Relaxed point defects in Sc3MoN4 (P2/c)

Each is one defect in a periodic cell, named by the atoms that it adds and removes. Nearby atoms may have rearranged, and its site needn't be the most stable one. Unless it was free, the lattice is the bulk crystal's, which may come from another functional.

One interstitial Cu atom (CuMo8N32Sc24), relaxed in r2SCAN with the lattice free:
65
Lattice="3.6609 -6.3237 5.1988 3.702 6.2458 5.0726 -3.6855 -0.1136 10.3891" pbc="T T T"
N 0.462 -0.771 2.498
Mo 1.567 0.859 3.244
Sc 1.42 -2.406 3.865
N 2.308 2.271 5.006
N 2.253 -3.984 5.142
N 2.518 -0.903 5.051
Cu 0.914 -0.062 5.152
N -0.69 0.778 5.253
Sc 3.148 -5.563 6.416
Sc 3.261 -2.422 6.417
Sc 3.27 0.711 6.37
Sc 0.408 2.281 6.44
Sc 3.222 3.888 6.377
Mo 0.261 -0.984 7.06
N 4.144 -3.99 7.664
N 4.104 -0.875 7.714
N 4.143 2.278 7.666
N 1.387 3.843 7.711
N 1.345 -2.458 7.839
N 1.367 0.647 7.807
N -1.552 -0.925 7.886
Mo 5.094 0.634 8.885
Sc 5.059 -2.441 9.025
Sc 2.308 2.233 9
Sc 2.26 5.41 9.007
Sc 2.228 -4.027 9.086
Sc 2.341 -0.886 9.087
Mo -0.467 0.548 9.064
Sc -0.523 -2.507 9.168
N 5.93 -0.879 10.27
N -2.33 0.682 10.311
N 3.261 0.676 10.306
N 0.473 2.222 10.282
N 0.399 -4.074 10.385
N 3.236 -2.464 10.361
N 0.473 -0.921 10.382
N 3.222 3.85 10.371
Sc -1.334 2.268 11.526
Sc 1.35 -2.466 11.647
Mo -1.39 -0.787 11.629
Sc 1.413 0.666 11.588
Sc 4.132 2.239 11.551
Sc 1.349 3.797 11.582
Sc 1.265 -5.616 11.691
Mo 4.097 -0.837 11.691
N -0.305 0.686 12.808
N -0.489 -2.475 12.931
N 2.311 -0.947 12.895
N 5.087 0.673 12.862
N 2.333 2.194 12.885
N -0.488 3.813 12.881
N 2.292 -4.088 12.962
Mo 3.27 0.57 14.086
Sc 0.454 -4.096 14.246
Sc 3.215 -2.52 14.214
Sc 0.538 -0.947 14.201
Sc 0.496 2.21 14.184
Sc 0.432 5.342 14.179
N 1.405 -2.488 15.508
N 4.096 -0.947 15.482
N 1.41 0.631 15.484
N 1.372 3.785 15.484
Sc 2.29 2.204 16.752
Mo 2.235 -0.887 16.879
N 3.194 0.63 18.07
